Relaxed surfaces of Ta3W (Immm)

Miller indices refer to the conventional cell with roughly a = 3.3 Å, b = 4.6 Å, c = 9.3 Å. A slab's termination, or an adsorbate's site, needn't be the most stable one. Unless it was free, the lattice is the bulk crystal's, which may come from another functional.

A (001) slab with CO added as an adsorbate (COTa24W8), relaxed in RPBE with the first 16 atoms held:
34
Lattice="6.5808 4.6714 0 -6.5808 4.6714 0 0 0 21.9958" pbc="T T F"
Ta 0 0 6.266
W -1.645 2.336 6.349
W 1.645 2.336 6.349
Ta -3.29 4.671 6.266
Ta 0 4.671 6.266
Ta 3.29 4.671 6.266
W -1.645 7.007 6.349
W 1.645 7.007 6.349
Ta -3.29 2.336 8.454
Ta 0 2.336 8.454
Ta 3.29 2.336 8.454
Ta 0 7.007 8.454
Ta -4.936 4.671 8.621
Ta -1.645 4.671 8.621
Ta 1.645 4.671 8.621
Ta 4.936 4.671 8.621
Ta -1.661 2.33 10.852
Ta 1.645 2.333 10.88
W -6.577 4.67 10.887
W -3.295 4.67 10.887
W -0.001 4.674 10.888
W 3.292 4.674 10.888
Ta -1.63 7.002 10.852
Ta 1.645 7.003 10.924
Ta -1.679 4.668 13.054
Ta 1.645 4.675 13.117
Ta 4.969 4.668 13.055
Ta -0.035 2.337 13.195
Ta -4.936 4.602 13.209
Ta -0.051 6.948 13.206
Ta 3.341 6.948 13.206
Ta -3.255 7.008 13.195
C 1.645 1.566 14.436
O 1.645 2.908 14.669

A (001) slab with CO added as an adsorbate (COTa24W8), relaxed in RPBE with the first 16 atoms held:
34
Lattice="6.5808 4.6714 0 -6.5808 4.6714 0 0 0 21.9958" pbc="T T F"
Ta -3.29 2.336 6.329
Ta 0 2.336 6.329
Ta 3.29 2.336 6.329
Ta 0 7.007 6.329
Ta -4.936 4.671 6.423
Ta -1.645 4.671 6.423
Ta 1.645 4.671 6.423
Ta 4.936 4.671 6.423
W 0 0 8.621
Ta -1.645 2.336 8.621
Ta 1.645 2.336 8.621
W -3.29 4.671 8.621
W 0 4.671 8.621
W 3.29 4.671 8.621
Ta -1.645 7.007 8.621
Ta 1.645 7.007 8.621
Ta -1.663 4.669 10.886
Ta 1.645 4.668 10.922
Ta 4.954 4.669 10.886
Ta -3.292 2.339 11.015
Ta -0.001 2.334 11.007
Ta -4.936 4.672 10.953
Ta -3.289 7.005 11.008
Ta 0.002 7.01 11.015
W -1.614 2.335 13.122
W -1.676 7.006 13.122
W 1.645 7.041 13.16
W 1.645 2.263 13.252
Ta -3.261 4.621 13.255
Ta -0.057 4.695 13.252
Ta 3.347 4.695 13.251
Ta -0.029 9.293 13.255
C 1.646 3.791 14.488
O 1.646 5.075 14.824

A (112) slab with CO added as an adsorbate (COTa24W8), relaxed in RPBE with the first 16 atoms held:
34
Lattice="-4.4753 5.6251 0 -6.4822 -5.6251 0 0 0 21.9781" pbc="T T F"
Ta -4.563 -2.085 6.269
Ta -9.337 0.692 6.348
Ta -3.859 0.692 6.348
Ta -3.559 3.54 6.269
Ta -7.502 -3.535 6.353
W -6.96 -0.752 6.377
W -1.481 -0.752 6.377
Ta -6.499 2.09 6.353
Ta -5.516 -0.017 8.537
Ta -0.037 -0.017 8.537
Ta -5.916 -2.848 8.598
Ta -8.458 -1.422 8.567
Ta -2.98 -1.422 8.567
W -7.955 1.394 8.578
W -2.476 1.394 8.578
Ta -4.912 2.778 8.598
Ta -7.508 -3.526 10.862
W -4.475 -2.125 10.935
Ta -6.917 -0.729 10.95
Ta -1.428 -0.734 10.948
Ta -9.455 0.68 10.877
Ta -3.953 0.661 10.918
Ta -6.514 2.097 10.891
W -3.459 3.482 10.869
Ta -5.965 -2.829 13.138
Ta -8.571 -1.486 13.119
W -10.903 0.036 13.089
Ta -4.855 2.833 13.136
Ta -3.047 -1.484 13.19
W -5.42 -0.066 13.198
Ta -7.966 1.322 13.222
Ta -2.374 1.294 13.183
C -6.061 1.378 14.401
O -6.643 2.561 14.674

A (112) slab with CO added as an adsorbate (COTa24W8), relaxed in RPBE with the first 16 atoms held:
34
Lattice="-4.4753 5.6251 0 -6.4822 -5.6251 0 0 0 21.9781" pbc="T T F"
Ta -4.563 -2.085 6.269
Ta -9.337 0.692 6.348
Ta -3.859 0.692 6.348
Ta -3.559 3.54 6.269
Ta -7.502 -3.535 6.353
W -6.96 -0.752 6.377
W -1.481 -0.752 6.377
Ta -6.499 2.09 6.353
Ta -5.516 -0.017 8.537
Ta -0.037 -0.017 8.537
Ta -5.916 -2.848 8.598
Ta -8.458 -1.422 8.567
Ta -2.98 -1.422 8.567
W -7.955 1.394 8.578
W -2.476 1.394 8.578
Ta -4.912 2.778 8.598
Ta -3.924 0.675 10.827
W -3.505 3.49 10.848
Ta -7.52 -3.515 10.915
W -4.467 -2.145 10.919
Ta -1.437 -0.735 10.91
Ta -9.447 0.679 10.93
Ta -6.506 2.077 10.888
Ta -6.909 -0.749 10.968
W -6.494 -5.605 13.101
W -5.232 0.055 13.111
Ta -4.959 2.853 13.122
Ta -5.924 -2.794 13.247
Ta -8.777 -1.52 13.189
Ta -3.053 -1.497 13.15
Ta -2.439 1.229 13.189
Ta -7.882 1.248 13.256
C -6.902 -0.651 14.045
O -7.228 -1.829 14.708

A (010) slab with CO added as an adsorbate (COTa24W8), relaxed in RPBE with the first 16 atoms held:
34
Lattice="6.5808 0 0 0 9.3497 0 0 0 21.9071" pbc="T T F"
Ta 1.645 2.443 6.241
Ta 4.936 2.443 6.241
Ta 1.645 6.907 6.241
Ta 4.936 6.907 6.241
Ta 0 0 6.317
Ta 3.29 0 6.317
W 0 4.675 6.4
W 3.29 4.675 6.4
W 1.645 0 8.505
W 4.936 0 8.505
Ta 0 2.28 8.517
Ta 3.29 2.28 8.517
Ta 0 7.069 8.517
Ta 3.29 7.069 8.517
Ta 1.645 4.675 8.587
Ta 4.936 4.675 8.587
Ta 0 0.002 10.844
Ta 3.29 -0.001 10.804
Ta 1.646 2.396 10.896
Ta 4.934 2.396 10.896
W 0 4.674 10.899
W 3.29 4.666 10.856
Ta 1.645 6.958 10.892
Ta 4.936 6.958 10.892
W 1.649 9.323 13.019
W 4.931 9.323 13.019
Ta 1.711 4.669 13.131
Ta 4.869 4.669 13.13
Ta 3.29 2.162 13.155
Ta 0 7.109 13.185
Ta 3.29 7.175 13.167
Ta 0 2.24 13.3
C 0 3.96 14.394
O 0 5.315 14.582

A (010) slab with CO added as an adsorbate (COTa24W8), relaxed in RPBE with the first 16 atoms held:
34
Lattice="6.5808 0 0 0 9.3497 0 0 0 21.9071" pbc="T T F"
Ta 1.645 2.443 6.241
Ta 4.936 2.443 6.241
Ta 1.645 6.907 6.241
Ta 4.936 6.907 6.241
Ta 0 0 6.317
Ta 3.29 0 6.317
W 0 4.675 6.4
W 3.29 4.675 6.4
W 1.645 0 8.505
W 4.936 0 8.505
Ta 0 2.28 8.517
Ta 3.29 2.28 8.517
Ta 0 7.069 8.517
Ta 3.29 7.069 8.517
Ta 1.645 4.675 8.587
Ta 4.936 4.675 8.587
Ta 4.936 2.389 10.829
Ta 0 9.337 10.835
Ta 3.29 9.337 10.835
Ta 1.645 2.39 10.897
W 0.003 4.675 10.907
W 3.288 4.675 10.907
Ta 4.936 6.942 10.875
Ta 1.645 6.956 10.909
W 4.936 9.262 12.983
Ta 1.645 4.646 13.148
Ta 4.935 4.739 13.09
W 1.645 9.304 13.143
Ta 3.388 2.269 13.179
Ta 6.483 2.269 13.179
Ta 0.011 7.06 13.189
Ta 3.279 7.06 13.189
C 1.645 1.511 14.382
O 1.645 2.839 14.642
